Relaxed structures: P63/mmc TaS2(0001) on F-43m CdSe(111)A

7 cells of TaS2(0001) on 4 of CdSe(111)A, with [1-540] along [10-1]; the film is strained by −1.7% and −1.7% in the plane and +1.7% along its normal. The learned potential PET-MAD placed the film on the substrate, for up to three pairs of terminations. DFT then relaxed up to 6 Å on each side of the interface, with the rest of the substrate held and the rest of the film rigid, and the same atoms of each slab alone.

The interface (28 Cd, 28 S, 28 Se and 14 Ta atoms), relaxed in r2SCAN+rVV10:
98
Lattice="8.6421 0 0 -4.3211 7.4843 0 0 0 48" pbc="T T F"
Cd 6.511 1.247 6.677
Se -2.156 6.238 7.49
Se -0.074 2.449 7.719
Se 4.425 2.437 7.7
Se 2.169 6.333 7.698
Cd 2.185 3.738 8.388
Cd -2.152 3.948 8.685
Cd -4.14 7.378 8.686
Cd -0.165 7.38 8.678
Se 2.161 3.742 11.104
Se -2.161 3.747 11.305
Se -4.319 7.482 11.303
Se -0.003 7.481 11.3
Cd 2.161 1.247 12.12
Cd 6.482 1.247 12.12
Cd 0 4.989 12.12
Cd 4.321 4.989 12.12
Se 2.161 1.247 14.766
Se 6.482 1.247 14.766
Se 0 4.989 14.766
Se 4.321 4.989 14.766
Cd 0 2.495 15.648
Cd 4.321 2.495 15.648
Cd -2.16 6.237 15.648
Cd 2.16 6.237 15.648
Se 0 2.495 18.294
Se 4.321 2.495 18.294
Se -2.16 6.237 18.294
Se 2.16 6.237 18.294
Cd 0 0 19.176
Cd 4.321 0 19.176
Cd -2.16 3.742 19.176
Cd 2.161 3.742 19.176
Se 0 0 21.822
Se 4.321 0 21.822
Se -2.16 3.742 21.822
Se 2.161 3.742 21.822
Cd 2.161 1.247 22.704
Cd 6.482 1.247 22.704
Cd 0 4.989 22.704
Cd 4.321 4.989 22.704
Se 2.186 1.231 25.331
Se 6.511 1.271 25.332
Se 4.305 5 25.333
Se 0.003 4.996 25.357
Cd 4.338 2.501 26.202
Cd 0.048 2.489 26.266
Cd -2.173 6.225 26.276
Cd 2.163 6.267 26.268
Se 0.106 2.277 28.879
Se 4.356 2.502 28.856
Se -2.422 6.321 28.888
Se 2.334 6.426 28.881
Cd -1.935 3.803 29.231
Cd -0.063 7.31 29.247
Cd 2.102 3.882 29.293
S 6.895 0.366 32.105
S 1.377 1.42 32.13
S -1.135 3.537 32.139
S 5.034 5.667 32.122
S -0.5 6.796 32.127
S 4.448 2.489 32.195
S 1.975 4.598 32.153
Ta 5.069 0.697 33.734
Ta -0.47 1.708 33.701
Ta 2.601 2.833 33.746
Ta 5.694 3.956 33.741
Ta 0.077 5.018 33.691
Ta 3.199 6.125 33.697
Ta -2.421 7.095 33.699
S 1.96 4.633 35.244
S 6.907 0.357 35.31
S 1.358 1.408 35.293
S 4.447 2.483 35.312
S -1.097 3.531 35.26
S 5.032 5.689 35.301
S -0.515 6.767 35.264
S 3.197 1.044 38.24
S 6.283 2.113 38.24
S 0.727 3.183 38.24
S 3.814 4.252 38.24
S -1.742 5.321 38.24
S 1.345 6.39 38.24
S -4.211 7.459 38.24
Ta 5.048 0.686 39.804
Ta -0.508 1.755 39.804
Ta 2.579 2.824 39.804
Ta 5.665 3.894 39.804
Ta 0.11 4.963 39.804
Ta 3.196 6.032 39.804
Ta -2.359 7.101 39.804
S 3.197 1.041 41.381
S 6.284 2.111 41.381
S 0.728 3.18 41.381
S 3.815 4.249 41.381
S -1.741 5.318 41.381
S 1.345 6.387 41.381
S -4.21 7.457 41.381

The strained slab of P63/mmc TaS2(0001) alone (28 S and 14 Ta atoms), relaxed in r2SCAN+rVV10:
42
Lattice="8.6421 0 0 -4.3211 7.4843 0 0 0 22.4" pbc="T T F"
S 6.931 0.345 6.575
S 1.376 1.415 6.574
S 4.462 2.484 6.574
S -1.093 3.553 6.574
S 1.993 4.623 6.574
S 5.08 5.691 6.574
S -0.476 6.761 6.575
Ta 5.07 0.72 8.151
Ta -0.486 1.788 8.151
Ta 2.601 2.857 8.151
Ta 5.688 3.926 8.151
Ta 0.132 4.995 8.151
Ta 3.22 6.065 8.151
Ta -2.337 7.134 8.151
S 6.927 0.348 9.718
S 1.372 1.418 9.718
S 4.458 2.487 9.719
S -1.097 3.556 9.719
S 1.989 4.626 9.718
S 5.076 5.694 9.718
S -0.479 6.763 9.718
S 3.228 1.068 12.691
S 6.314 2.138 12.691
S 0.759 3.207 12.691
S 3.845 4.276 12.691
S -1.71 5.345 12.691
S 1.376 6.414 12.691
S -4.18 7.483 12.691
Ta 5.079 0.71 14.254
Ta -0.476 1.779 14.254
Ta 2.61 2.849 14.254
Ta 5.697 3.918 14.254
Ta 0.141 4.987 14.254
Ta 3.227 6.056 14.254
Ta -2.328 7.125 14.254
S 3.228 1.066 15.832
S 6.315 2.135 15.832
S 0.759 3.204 15.832
S 3.846 4.273 15.832
S -1.71 5.342 15.832
S 1.377 6.412 15.832
S -4.179 7.481 15.832

The interface (28 Cd, 28 S, 28 Se and 14 Ta atoms), relaxed in r2SCAN+rVV10:
98
Lattice="8.6421 0 0 -4.3211 7.4843 0 0 0 48" pbc="T T F"
Se 4.333 2.441 6.767
Se -2.095 6.274 6.771
Se 2.122 6.269 6.771
Cd 4.337 0.007 7.839
Cd 2.609 3.998 7.865
Cd 6.061 3.998 7.858
Cd 4.332 6.992 7.859
Se 0.007 0.017 10.45
Se 4.327 0.004 10.495
Se -2.147 3.741 10.452
Se 2.156 3.742 10.453
Cd 2.181 1.246 11.342
Cd 6.475 1.244 11.341
Cd 0.003 5.009 11.342
Cd 4.327 4.996 11.356
Se 2.161 1.247 13.991
Se 6.482 1.247 13.991
Se 0 4.989 13.991
Se 4.321 4.989 13.991
Cd 0 2.495 14.873
Cd 4.321 2.495 14.873
Cd -2.16 6.237 14.873
Cd 2.16 6.237 14.873
Se 0 2.495 17.52
Se 4.321 2.495 17.52
Se -2.16 6.237 17.52
Se 2.16 6.237 17.52
Cd 0 0 18.402
Cd 4.321 0 18.402
Cd -2.16 3.742 18.402
Cd 2.161 3.742 18.402
Se 0 0 21.048
Se 4.321 0 21.048
Se -2.16 3.742 21.048
Se 2.161 3.742 21.048
Cd 2.161 1.247 21.93
Cd 6.482 1.247 21.93
Cd 0 4.989 21.93
Cd 4.321 4.989 21.93
Se 2.161 1.247 24.576
Se 6.482 1.247 24.576
Se 0 4.989 24.576
Se 4.321 4.989 24.576
Cd 0 2.489 25.422
Cd 4.321 2.498 25.421
Cd -2.154 6.237 25.431
Cd 2.163 6.236 25.527
Se 4.361 2.399 28.037
Se 0.066 2.559 28.038
Se -2.252 6.234 28.05
Se 2.164 6.242 28.265
Cd 6.489 3.725 28.526
Cd 8.557 0.099 29.219
Cd 2.315 3.778 29.196
Cd -0.044 7.333 29.222
Se 2.172 1.259 30.247
S 7.763 0.169 31.97
S 5.248 2.308 31.983
S -0.269 3.353 31.992
S 2.791 4.424 31.967
S -2.734 5.528 31.977
S 0.318 6.606 31.969
S 2.181 1.237 32.378
Ta 2.185 6.225 33.541
Ta 7.094 1.944 33.563
Ta 4.651 4.114 33.561
Ta -0.881 5.141 33.564
Ta 4.189 0.865 33.681
Ta 1.515 3.163 33.685
Ta -3.457 7.146 33.675
S 7.693 0.185 35.147
S 2.182 1.239 35.114
S 5.286 2.366 35.176
S -0.337 3.362 35.174
S 2.841 4.495 35.158
S -2.706 5.469 35.179
S 0.353 6.535 35.157
S 5.881 0.543 38.096
S 0.325 1.612 38.096
S 3.412 2.682 38.096
S -2.144 3.751 38.096
S 0.942 4.82 38.096
S 4.029 5.889 38.096
S -1.527 6.958 38.096
Ta 4.027 0.899 39.659
Ta 7.114 1.968 39.659
Ta 1.558 3.037 39.659
Ta 4.644 4.106 39.659
Ta -0.911 5.176 39.659
Ta 2.175 6.245 39.659
Ta -3.38 7.314 39.659
S 5.879 0.541 41.237
S 0.323 1.61 41.237
S 3.409 2.68 41.237
S -2.146 3.749 41.237
S 0.94 4.818 41.237
S 4.027 5.887 41.237
S -1.529 6.956 41.237
